Relaxed structures: Fm-3m Ag(100) on P212121 BeO2H2(001)

5 cells of Ag(100) on 2 of BeO2H2(001), with [01-3] along [110]; the film is strained by +0.0% and −2.9% in the plane and +2.0% along its normal. The learned potential PET-MAD placed the film on the substrate, for up to three pairs of terminations. DFT then relaxed up to 6 Å on each side of the interface, with the rest of the substrate held and the rest of the film rigid, and the same atoms of each slab alone.

The interface (Ag30Be20H40O40), relaxed in r2SCAN+rVV10:
130
Lattice="4.4319 4.5644 0 -4.4319 4.5644 0 0 0 43.2" pbc="T T F"
H -0.778 2.675 6.785
H -0.778 7.24 6.785
O -0.562 1.785 7.072
O -0.562 6.35 7.072
H 0.731 1.938 7.909
Be -1.663 5.698 7.87
Be 2.769 5.698 7.87
H 0.731 6.503 7.909
O -1.461 4.243 8.343
O 2.971 4.243 8.343
O 1.567 1.91 8.479
O 1.567 6.474 8.479
H -0.526 4.068 8.552
H 3.905 4.068 8.552
Be -2.363 3.239 9.257
Be 2.069 3.239 9.257
H -3.447 5.046 9.647
H 0.985 5.046 9.647
O -3.608 4.101 9.811
O 0.824 4.101 9.811
O -1.399 2.744 10.482
O -1.399 7.308 10.482
H -1.199 1.801 10.63
H -1.199 6.365 10.63
Be -0.16 3.645 11.028
Be -0.16 8.21 11.028
H 1.632 2.614 11.636
H 1.632 7.178 11.636
O -0.74 4.977 11.743
O 3.692 4.977 11.743
O 0.74 2.695 12.034
O 0.74 7.259 12.034
H -1.632 4.896 12.141
H 2.8 4.896 12.141
Be 0.158 1.366 12.746
Be 0.158 5.93 12.746
H -3.24 4.073 13.139
H 1.192 4.073 13.139
O -3.037 5.019 13.29
O 1.395 5.019 13.29
O -0.821 1.827 13.966
O -0.821 6.392 13.966
H -1.024 2.773 14.117
H -1.024 7.338 14.117
Be -2.058 5.481 14.509
Be 2.374 5.481 14.509
H 0.584 1.95 15.114
H 0.584 6.515 15.114
O -1.476 4.152 15.222
O 2.955 4.152 15.222
O 1.476 1.87 15.513
O 1.476 6.434 15.513
H -0.584 4.232 15.62
H 3.848 4.232 15.62
Be -2.374 3.199 16.225
Be 2.058 3.199 16.225
H -3.408 5.056 16.618
H 1.024 5.056 16.618
O -3.611 4.11 16.769
O 0.821 4.11 16.769
O -1.395 2.737 17.444
O -1.395 7.301 17.444
H -1.192 1.791 17.596
H -1.192 6.355 17.596
Be -0.158 3.648 17.988
Be -0.158 8.212 17.988
H 1.632 2.614 18.593
H 1.632 7.178 18.593
O -0.74 4.977 18.7
O 3.692 4.977 18.7
O 0.74 2.695 18.992
O 0.74 7.259 18.992
H -1.632 4.896 19.099
H 2.8 4.896 19.099
Be 0.159 1.362 19.699
Be 0.158 5.934 19.716
H -3.232 4.075 20.083
H 1.198 4.081 20.112
O -3.036 5.019 20.238
O 1.39 5.023 20.277
O -0.82 1.812 20.936
O -0.833 6.394 20.916
H -0.999 2.758 21.09
H -0.97 7.336 21.115
Be -2.066 5.519 21.452
Be 2.358 5.512 21.504
H 0.515 1.846 22.06
O -1.562 4.178 22.215
O 2.862 4.185 22.287
H 0.525 6.325 22.281
O 1.444 1.955 22.363
O 1.464 6.522 22.429
H -0.741 4.212 22.796
H 3.699 4.251 22.849
Be -2.745 3.408 22.882
Be 1.688 3.379 22.911
O -3.826 4.202 23.602
H -3.56 5.135 23.59
O 0.54 4.005 23.683
H 0.742 4.836 24.138
Ag -0.197 2.854 26.065
Ag 2.48 3.763 26.141
Ag -3.728 4.66 26.115
Ag -1.083 5.63 26.133
Ag 1.594 6.487 26.129
Ag 1.572 1.943 28.148
Ag 3.368 5.604 28.145
Ag -1.952 3.771 28.153
Ag 0.695 4.68 28.162
Ag -0.182 7.423 28.176
Ag -0.188 2.862 30.24
Ag 2.471 3.775 30.231
Ag -3.731 4.688 30.237
Ag -1.074 5.603 30.241
Ag 1.59 6.509 30.239
Ag 1.586 1.951 32.31
Ag -1.96 3.776 32.31
Ag 0.7 4.689 32.31
Ag 3.359 5.602 32.31
Ag -0.187 7.428 32.31
Ag -0.183 2.862 34.399
Ag 2.476 3.775 34.399
Ag -3.728 4.688 34.399
Ag -1.069 5.601 34.399
Ag 1.59 6.514 34.399
Ag 1.591 1.951 36.45
Ag -1.955 3.776 36.45
Ag 0.704 4.689 36.45
Ag 3.363 5.602 36.45
Ag -0.182 7.428 36.45

The strained slab of Fm-3m Ag(100) alone (Ag30), relaxed in r2SCAN+rVV10:
30
Lattice="4.4319 4.5644 0 -4.4319 4.5644 0 0 0 24" pbc="T T F"
Ag -0.199 2.927 6.817
Ag 2.46 3.84 6.817
Ag -3.744 4.753 6.817
Ag -1.085 5.665 6.817
Ag 1.574 6.578 6.817
Ag 1.575 2.013 8.87
Ag -1.97 3.839 8.87
Ag 0.689 4.752 8.87
Ag 3.348 5.665 8.87
Ag -0.198 7.49 8.87
Ag -0.196 2.926 10.958
Ag 2.464 3.839 10.958
Ag -3.741 4.752 10.958
Ag -1.082 5.664 10.958
Ag 1.577 6.577 10.958
Ag 1.579 2.013 13.042
Ag -1.967 3.839 13.042
Ag 0.692 4.752 13.042
Ag 3.352 5.665 13.042
Ag -0.194 7.49 13.042
Ag -0.19 2.924 15.131
Ag 2.469 3.837 15.131
Ag -3.735 4.75 15.131
Ag -1.076 5.663 15.131
Ag 1.583 6.576 15.131
Ag 1.583 2.013 17.183
Ag -1.962 3.839 17.183
Ag 0.697 4.752 17.183
Ag 3.356 5.665 17.183
Ag -0.189 7.49 17.183

The interface (Ag30Be20H40O40), relaxed in r2SCAN+rVV10:
130
Lattice="4.4319 4.5644 0 -4.4319 4.5644 0 0 0 43.2" pbc="T T F"
H 0.676 1.941 6.501
H 0.676 6.505 6.501
O 1.456 1.761 7.027
O 1.456 6.325 7.027
H -3.327 4.983 7.816
H 1.105 4.983 7.816
Be -2.541 2.905 7.904
Be 1.891 2.905 7.904
O -3.444 4.099 8.264
O 0.988 4.099 8.264
O -1.291 2.715 8.813
O -1.291 7.279 8.813
H -1.019 1.787 8.938
H -1.019 6.351 8.938
Be -0.088 3.678 9.374
Be -0.088 8.243 9.374
O -0.699 4.972 10.113
O 3.733 4.972 10.113
H 1.667 2.579 10.15
H 1.667 7.144 10.15
O 0.749 2.691 10.44
H -1.611 4.883 10.442
H 2.821 4.883 10.442
O 0.749 7.255 10.44
Be 0.156 1.354 11.144
Be 0.156 5.918 11.144
H -3.24 4.073 11.535
H 1.192 4.073 11.535
O -3.037 5.019 11.687
O 1.395 5.019 11.687
O -0.821 1.827 12.362
O -0.821 6.392 12.362
H -1.024 2.773 12.514
H -1.024 7.338 12.514
Be -2.058 5.481 12.906
Be 2.374 5.481 12.906
H 0.584 1.95 13.511
H 0.584 6.515 13.511
O -1.476 4.152 13.618
O 2.955 4.152 13.618
O 1.476 1.87 13.909
O 1.476 6.434 13.909
H -0.584 4.232 14.017
H 3.848 4.232 14.017
Be -2.374 3.199 14.622
Be 2.058 3.199 14.622
H -3.408 5.056 15.014
H 1.024 5.056 15.014
O -3.611 4.11 15.165
O 0.821 4.11 15.165
O -1.395 2.737 15.841
O -1.395 7.301 15.841
H -1.192 1.791 15.992
H -1.192 6.355 15.992
Be -0.158 3.648 16.385
Be -0.158 8.212 16.385
H 1.632 2.614 16.99
H 1.632 7.178 16.99
O -0.74 4.977 17.097
O 3.692 4.977 17.097
O 0.74 2.695 17.388
O 0.74 7.259 17.388
H -1.632 4.896 17.495
H 2.8 4.896 17.495
Be 0.158 1.366 18.1
Be 0.158 5.93 18.1
H -3.24 4.073 18.493
H 1.192 4.073 18.493
O -3.037 5.019 18.644
O 1.395 5.019 18.644
O -0.821 1.827 19.32
O -0.821 6.392 19.32
H -1.019 2.771 19.456
H -1.024 7.334 19.458
Be -2.06 5.495 19.862
Be 2.369 5.492 19.862
H 0.602 1.964 20.588
O -1.452 4.159 20.557
O 2.962 4.165 20.586
H 0.588 6.518 20.552
H -0.534 4.283 20.836
H 3.887 4.27 20.849
O 1.518 1.875 20.911
O 1.501 6.43 20.88
Be -2.278 3.134 21.604
Be 2.148 3.166 21.659
H -3.208 5.048 22.043
O -3.444 4.114 22.218
H 1.213 5.063 22.154
O 0.97 4.13 22.3
O -1.158 2.66 22.647
O -1.162 7.283 22.709
H -1.08 1.802 23.144
Be -0.33 3.875 23.105
Be -0.255 8.448 23.119
H -1.161 6.409 23.192
O -1.06 4.988 23.854
H -1.983 4.726 23.968
O 3.743 5.053 23.984
H 2.972 4.86 24.541
Ag 0.48 1.195 26.343
Ag 1.374 3.905 26.409
Ag -1.267 4.825 26.39
Ag 2.22 6.666 26.415
Ag -0.41 7.56 26.412
Ag -0.415 2.995 28.432
Ag -3.067 3.933 28.422
Ag 3.139 4.832 28.437
Ag -2.193 6.641 28.423
Ag 0.472 5.739 28.453
Ag 0.47 1.178 30.517
Ag 1.361 3.91 30.513
Ag -1.301 4.825 30.516
Ag 2.241 6.655 30.517
Ag -0.416 7.568 30.509
Ag -0.416 3.001 32.587
Ag -3.075 3.914 32.587
Ag 3.13 4.827 32.587
Ag 0.471 5.74 32.587
Ag -2.188 6.653 32.587
Ag 0.467 1.174 34.676
Ag 1.353 3.912 34.676
Ag -1.306 4.825 34.676
Ag 2.239 6.651 34.676
Ag -0.42 7.564 34.676
Ag -0.42 3.001 36.728
Ag -3.079 3.914 36.728
Ag 3.125 4.827 36.728
Ag 0.466 5.74 36.728
Ag -2.193 6.652 36.728
